Relaxed structures from a DFT study of N on O's site in amorphous In-Ga-Zn oxide (In:Ga:Zn = 10:1:1)

They can include metastable forms and reference structures, such as a clean host or a free molecule. Learned potentials proposed many of the starting structures, and made any amorphous part.

A periodic cell (Ga6In60NO104Zn6, charge -1), relaxed in HSE06:
177
Lattice="13.3636 0 0 0 13.3636 0 0 0 13.3636" pbc="T T T"
O 0.448 1.868 0
In 6.356 9.999 0.131
In 4.267 3.295 0.19
O 3.408 8.144 0.232
In 10.658 3.574 0.31
O 0.925 6.118 0.552
In 8.14 6.41 0.625
O 2.253 13.043 0.813
O 11.116 1.58 0.922
O 4.278 5.519 0.903
O 1.441 9.907 0.932
O 12.522 4.172 1.056
In 7.675 3.288 1.191
O 4.567 10.657 1.242
Zn 8.31 12.607 1.205
O 2.572 3.064 1.342
O 6.699 8.192 1.265
O 10.046 9.759 1.447
In 2.679 6.748 1.581
In 12.939 9.372 1.591
O 7.383 10.996 1.743
O 7.886 1.147 1.769
O 5.671 2.876 1.823
O 4.655 0.107 1.867
In 12.936 2.211 1.949
O 7.128 5.159 1.97
O 10.114 12.735 2.051
In 2.721 1.163 2.287
O 9.588 3.334 2.263
O 12.31 7.614 2.298
In 2.867 10.023 2.394
Zn 5.199 4.686 2.587
In 13.057 5.687 2.58
In 8.269 9.165 2.559
O 8.838 7.117 2.655
Zn 5.519 7.891 2.82
In 6.137 1.041 2.901
In 9.838 1.275 2.912
O 12.563 10.922 2.885
O 3.65 8.143 3.004
In 5.593 11.256 2.975
In 10.535 11.045 3.111
O 0.825 1.118 3.195
O 1.649 6.343 3.333
Zn 10.696 7.454 3.347
O 0.513 3.86 3.4
O 11.709 2.233 3.716
O 11.348 5.687 3.833
O 5.584 6.194 3.844
O 6.467 9.387 3.838
O 3.621 11.394 3.795
In 7.682 5.952 3.936
O 1.496 9.375 3.892
O 4.077 3.799 4.083
O 9.898 9.14 4.086
O 6.63 12.581 4.054
In 10.454 3.901 4.241
O 3.405 1.061 4.33
In 2.228 4.59 4.33
In 0.226 10.737 4.628
O 8.457 4.289 4.742
O 6.08 1.618 4.867
In 0.14 2.32 4.863
In 2.565 7.897 4.925
Ga 3.037 12.723 4.912
N 9.315 1.351 4.991
O 10.25 11.582 5.092
Ga 4.487 2.466 5.306
O 1.269 12.312 5.427
O 3.121 5.994 5.739
In 7.711 2.634 5.761
In 5.218 5.707 5.894
O 6.943 7.005 5.933
In 6.275 9.02 5.892
Ga 9.616 13.094 5.894
O 12.411 9.851 6.007
O 1.319 3.759 6.08
In 10.272 9.669 6.121
In 6.248 12.774 6.053
O 11.3 3.786 6.205
O 4.117 8.85 6.213
O 5.808 3.722 6.319
O 0.94 7.434 6.28
O 4.066 12.503 6.428
O 13.352 1.393 6.735
Ga 12.863 8.307 6.912
O 8.301 9.144 6.863
O 8.157 12.537 6.919
O 3.634 2.252 6.968
O 11.139 7.603 6.991
O 6.042 10.771 7.027
In 11.037 1.997 7.152
In 1.603 5.686 7.332
In 0.642 12.722 7.35
O 9.015 5.453 7.43
In 11.149 5.519 7.427
O 10.796 13.344 7.356
In 3.89 10.57 7.516
O 6.146 0.825 7.609
O 8.758 2.378 7.581
In 1.589 2.518 7.824
In 8.098 7.2 7.864
O 5.026 5.721 7.958
O 1.829 10.851 8.109
In 4.18 0.484 8.184
O 13.112 5.2 8.212
O 10.318 10.393 8.181
In 8.052 10.823 8.159
In 4.718 3.667 8.258
O 2.06 0.431 8.466
O 2.612 4.268 8.709
O 13.04 8.765 8.68
In 7.922 0.788 8.776
O 2.379 6.958 8.895
In 8.643 3.971 8.961
In 4.515 7.358 9.048
O 6.521 7.876 9.037
O 11.632 2.282 9.136
O 12.998 12.524 9.135
In 10.955 12.174 9.222
O 4.101 12.035 9.266
In 1.586 8.892 9.408
O 3.799 9.313 9.355
O 10.664 4.89 9.475
In 11.137 8.883 9.511
O 8.938 12.423 9.528
O 6.366 3.482 9.568
O 4.119 2.005 9.696
O 9.217 7.995 9.706
O 0.799 2.534 9.874
O 7.001 10.543 9.937
In 12.585 4.108 9.975
In 2.054 12.002 9.999
Zn 13.058 0.899 10.099
O 8.806 2.227 10.232
O 8.115 5.547 10.17
O 6.728 0.254 10.432
In 2.38 5.495 10.519
In 5.001 10.734 10.64
Ga 10.538 2.047 10.651
In 7.412 8.52 10.815
O 4.444 6.1 10.892
In 9.906 6.258 10.924
O 11.719 7.289 10.864
O 1.039 10.382 10.913
O 11.287 0.383 11.045
In 5.781 1.885 11.046
In 2.523 1.966 11.028
O 11.02 10.435 10.997
In 6.38 4.998 11.051
O 1.396 0.194 11.284
In 7.851 12.02 11.318
O 0.445 5.133 11.391
O 1.684 7.794 11.35
O 11.333 3.336 11.7
O 5.5 8.979 11.804
Zn 12.752 10.713 11.846
O 3.333 11.275 11.864
O 2.758 3.85 11.974
In 13.275 7.109 12.207
O 6.851 6.65 12.284
O 8.225 9.829 12.28
O 4.15 1.308 12.404
O 6.05 3.456 12.43
O 5.979 11.792 12.403
In 2.331 9.525 12.463
In 4.913 7.1 12.772
O 9.638 7.228 12.787
In 10.208 9.256 12.781
O 9.044 12.733 12.803
O 12.395 9.018 12.978
Ga 0.862 0.074 13.086
O 12.794 12.254 13.09
In 10.979 13.239 13.144
O 8.837 4.436 13.199
In 1.026 3.994 13.271
In 4.191 12.633 13.345
